Relaxed structures: Fm-3m NaBr(100) on I-42d CdGeAs2(100)

4 cells of NaBr(100) on 1 of CdGeAs2(100), with [001] along [010]; the film is strained by +1.2% and −4.4% in the plane and +0.9% along its normal. The learned potential PET-MAD placed the film on the substrate, for up to three pairs of terminations. DFT then relaxed up to 6 Å on each side of the interface, with the rest of the substrate held and the rest of the film rigid, and the same atoms of each slab alone.

The interface (32 As, 28 Br, 16 Cd, 16 Ge and 28 Na atoms), relaxed in r2SCAN+rVV10:
120
Lattice="5.96 0 0 0 11.2657 0 0 0 57.6" pbc="T T F"
Ge 2.378 1.925 6.987
Cd 3.03 8.522 8.333
As 4.957 6.931 8.556
As 2.223 3.547 8.712
As 3.95 1.732 8.87
As 1.205 10.197 8.878
Cd 0.104 2.871 10.217
Cd 3.168 5.803 10.172
Ge 5.889 8.477 10.191
Ge 2.9 0.016 10.319
As 4.443 9.884 11.59
As 1.324 7.047 11.678
As 1.615 1.415 11.811
As 4.479 4.24 11.869
Cd 0 0 13.219
Ge 2.98 2.816 13.219
Ge 0 5.633 13.219
Cd 2.98 8.449 13.219
As 1.49 4.225 14.538
As 4.299 1.408 14.709
As 4.641 7.041 14.709
As 1.49 9.857 14.88
Ge 2.98 0 16.199
Cd 0 2.816 16.199
Cd 2.98 5.633 16.199
Ge 0 8.449 16.199
As 4.47 9.857 17.518
As 1.661 1.408 17.689
As 1.319 7.041 17.689
As 4.47 4.225 17.86
Cd 0 0 19.179
Ge 2.98 2.816 19.179
Ge 0 5.633 19.179
Cd 2.98 8.449 19.179
As 1.49 4.225 20.498
As 4.299 1.408 20.669
As 4.641 7.041 20.669
As 1.49 9.857 20.84
Ge 2.98 0 22.159
Cd 0 2.816 22.159
Cd 2.98 5.633 22.159
Ge 0 8.449 22.159
As 4.47 9.857 23.478
As 1.661 1.408 23.649
As 1.319 7.041 23.649
As 4.47 4.225 23.82
Cd 0 0 25.139
Ge 2.98 2.816 25.139
Ge 0 5.633 25.139
Cd 2.98 8.449 25.139
As 1.478 4.213 26.478
As 4.287 1.374 26.622
As 4.647 7.059 26.604
As 1.488 9.876 26.752
Ge 2.915 0.01 28.144
Cd 0.057 2.685 28.139
Cd 3.005 5.647 28.104
Ge 5.93 8.522 28.066
As 4.201 9.598 29.461
As 1.926 1.589 29.682
As 1.375 7.213 29.655
As 4.193 3.896 29.844
Ge 5.709 5.552 29.827
Cd 0.016 0.013 30.265
Br 4.658 1.281 32.715
Br 1.478 4.218 32.721
Br 1.404 9.853 32.735
Na 1.729 1.422 32.791
Na 1.495 7.033 32.805
Br 4.462 6.96 32.775
Na 4.333 9.723 32.803
Na 4.465 4.141 32.865
Na 4.554 1.326 35.743
Br 1.564 1.36 35.726
Na 1.496 4.18 35.71
Br 1.499 6.994 35.745
Na 4.481 6.966 35.732
Na 1.466 9.809 35.732
Br 4.453 9.788 35.737
Br 4.481 4.14 35.754
Na 1.508 1.345 38.707
Br 4.488 1.345 38.707
Br 1.508 4.162 38.707
Na 4.488 4.162 38.707
Na 1.508 6.978 38.707
Br 4.488 6.978 38.707
Br 1.508 9.794 38.707
Na 4.488 9.794 38.707
Br 1.508 1.345 41.678
Na 4.488 1.345 41.678
Na 1.508 4.162 41.678
Br 4.488 4.162 41.678
Br 1.508 6.978 41.678
Na 4.488 6.978 41.678
Na 1.508 9.794 41.678
Br 4.488 9.794 41.678
Na 1.508 1.345 44.65
Br 4.488 1.345 44.65
Br 1.508 4.162 44.65
Na 4.488 4.162 44.65
Na 1.508 6.978 44.65
Br 4.488 6.978 44.65
Br 1.508 9.794 44.65
Na 4.488 9.794 44.65
Br 1.511 1.347 47.602
Na 4.501 1.35 47.64
Na 1.521 4.166 47.64
Br 4.491 4.164 47.602
Br 1.511 6.98 47.602
Na 4.501 6.983 47.64
Na 1.521 9.799 47.64
Br 4.491 9.797 47.602
Na 1.515 1.347 50.516
Na 4.495 4.163 50.516
Na 1.515 6.98 50.516
Na 4.495 9.796 50.516
Br 4.495 1.346 50.66
Br 1.515 4.162 50.66
Br 4.495 6.979 50.66
Br 1.515 9.795 50.66

The strained slab of Fm-3m NaBr(100) alone (28 Br and 28 Na atoms), relaxed in r2SCAN+rVV10:
56
Lattice="5.96 0 0 0 11.2657 0 0 0 32" pbc="T T F"
Br 4.484 1.332 7.022
Br 1.508 4.147 7.025
Br 4.484 6.965 7.024
Br 1.507 9.782 7.022
Na 1.501 1.331 7.17
Na 4.494 4.151 7.17
Na 1.498 6.967 7.171
Na 4.487 9.784 7.173
Na 4.48 1.333 10.028
Na 1.509 4.148 10.031
Na 4.48 6.963 10.029
Na 1.509 9.786 10.026
Br 1.502 1.332 10.074
Br 4.487 4.147 10.077
Br 1.501 6.965 10.073
Br 4.487 9.781 10.074
Na 1.497 1.331 13.026
Br 4.477 1.331 13.026
Br 1.497 4.148 13.026
Na 4.477 4.148 13.026
Na 1.497 6.964 13.026
Br 4.477 6.964 13.026
Br 1.497 9.781 13.026
Na 4.477 9.781 13.026
Br 1.497 1.331 15.997
Na 4.477 1.331 15.997
Na 1.497 4.148 15.997
Br 4.477 4.148 15.997
Br 1.497 6.964 15.997
Na 4.477 6.964 15.997
Na 1.497 9.781 15.997
Br 4.477 9.781 15.997
Na 1.497 1.331 18.968
Br 4.477 1.331 18.968
Br 1.497 4.148 18.968
Na 4.477 4.148 18.968
Na 1.497 6.964 18.968
Br 4.477 6.964 18.968
Br 1.497 9.781 18.968
Na 4.477 9.781 18.968
Br 1.5 1.334 21.921
Br 4.48 4.15 21.921
Br 1.5 6.966 21.921
Br 4.48 9.783 21.921
Na 4.489 1.336 21.959
Na 1.509 4.152 21.959
Na 4.489 6.969 21.959
Na 1.509 9.785 21.959
Na 1.503 1.333 24.835
Na 4.484 4.15 24.835
Na 1.503 6.966 24.835
Na 4.484 9.782 24.835
Br 4.483 1.332 24.978
Br 1.503 4.149 24.978
Br 4.483 6.965 24.978
Br 1.503 9.781 24.978

The interface (32 As, 28 Br, 16 Cd, 16 Ge and 28 Na atoms), relaxed in r2SCAN+rVV10:
120
Lattice="5.96 0 0 0 11.2657 0 0 0 57.6" pbc="T T F"
As 4.866 0.452 6.694
As 0.744 10.051 6.902
Ge 2.952 11.015 8.248
Cd 5.536 2.296 8.429
Ge 5.455 8.421 8.351
Cd 3.569 6.512 8.537
As 1.783 1.492 9.566
As 1.208 7.091 9.573
As 4.446 4.28 9.786
As 4.308 9.88 9.912
Ge 0.046 5.62 11.146
Cd 0.122 0.12 11.157
Ge 2.983 2.848 11.171
Cd 2.813 8.306 11.28
As 1.49 4.225 12.503
As 4.299 1.408 12.674
As 4.641 7.041 12.674
As 1.49 9.857 12.845
Ge 2.98 0 14.164
Cd 0 2.816 14.164
Cd 2.98 5.633 14.164
Ge 0 8.449 14.164
As 4.47 9.857 15.483
As 1.661 1.408 15.654
As 1.319 7.041 15.654
As 4.47 4.225 15.825
Cd 0 0 17.144
Ge 2.98 2.816 17.144
Ge 0 5.633 17.144
Cd 2.98 8.449 17.144
As 1.49 4.225 18.463
As 4.299 1.408 18.634
As 4.641 7.041 18.634
As 1.49 9.857 18.805
Ge 2.98 0 20.124
Cd 0 2.816 20.124
Cd 2.98 5.633 20.124
Ge 0 8.449 20.124
As 4.47 9.857 21.443
As 1.661 1.408 21.614
As 1.319 7.041 21.614
As 4.47 4.225 21.785
Cd 0 0 23.104
Ge 2.98 2.816 23.104
Ge 0 5.633 23.104
Cd 2.98 8.449 23.104
As 1.49 4.225 24.423
As 4.299 1.408 24.594
As 4.641 7.041 24.594
As 1.49 9.857 24.765
Cd 0.226 2.603 25.974
Cd 2.873 5.724 26.111
Ge 5.935 8.515 26.087
Ge 2.96 11.233 26.122
As 4.604 4.136 27.297
As 4.549 9.979 27.529
As 1.181 7.124 27.643
As 1.747 1.38 27.694
Cd 3.358 8.014 28.769
Ge 3.463 2.692 28.871
Ge 5.956 5.362 28.879
Cd 5.48 0.865 29.105
As 2.153 4.413 30.177
As 4.022 6.077 30.366
Br 0.645 0.71 31.853
Na 3.702 0.773 32.741
Na 0.86 3.607 32.887
Na 0.731 9.244 32.938
Br 3.713 9.265 32.914
Br 0.822 6.453 33.123
Br 3.877 3.482 33.187
Na 3.794 6.376 33.232
Br 3.747 0.745 35.927
Na 3.747 9.217 35.916
Br 0.769 9.272 35.93
Br 0.821 3.554 35.965
Na 3.798 3.571 36.033
Na 0.801 6.407 36.001
Na 0.763 0.783 36.108
Br 3.78 6.411 36.09
Br 0.789 0.769 38.975
Na 3.769 0.769 38.975
Na 0.789 3.586 38.975
Br 3.769 3.586 38.975
Br 0.789 6.402 38.975
Na 3.769 6.402 38.975
Na 0.789 9.219 38.975
Br 3.769 9.219 38.975
Na 0.789 0.769 41.946
Br 3.769 0.769 41.946
Br 0.789 3.586 41.946
Na 3.769 3.586 41.946
Na 0.789 6.402 41.946
Br 3.769 6.402 41.946
Br 0.789 9.219 41.946
Na 3.769 9.219 41.946
Br 0.789 0.769 44.918
Na 3.769 0.769 44.918
Na 0.789 3.586 44.918
Br 3.769 3.586 44.918
Br 0.789 6.402 44.918
Na 3.769 6.402 44.918
Na 0.789 9.219 44.918
Br 3.769 9.219 44.918
Na 0.801 0.774 47.908
Br 3.771 0.772 47.87
Br 0.791 3.588 47.87
Na 3.781 3.591 47.908
Na 0.801 6.407 47.908
Br 3.771 6.405 47.87
Br 0.791 9.221 47.87
Na 3.781 9.223 47.908
Na 3.775 0.771 50.784
Na 0.795 3.588 50.784
Na 3.775 6.404 50.784
Na 0.795 9.22 50.784
Br 0.795 0.77 50.928
Br 3.775 3.587 50.928
Br 0.795 6.403 50.928
Br 3.775 9.22 50.928
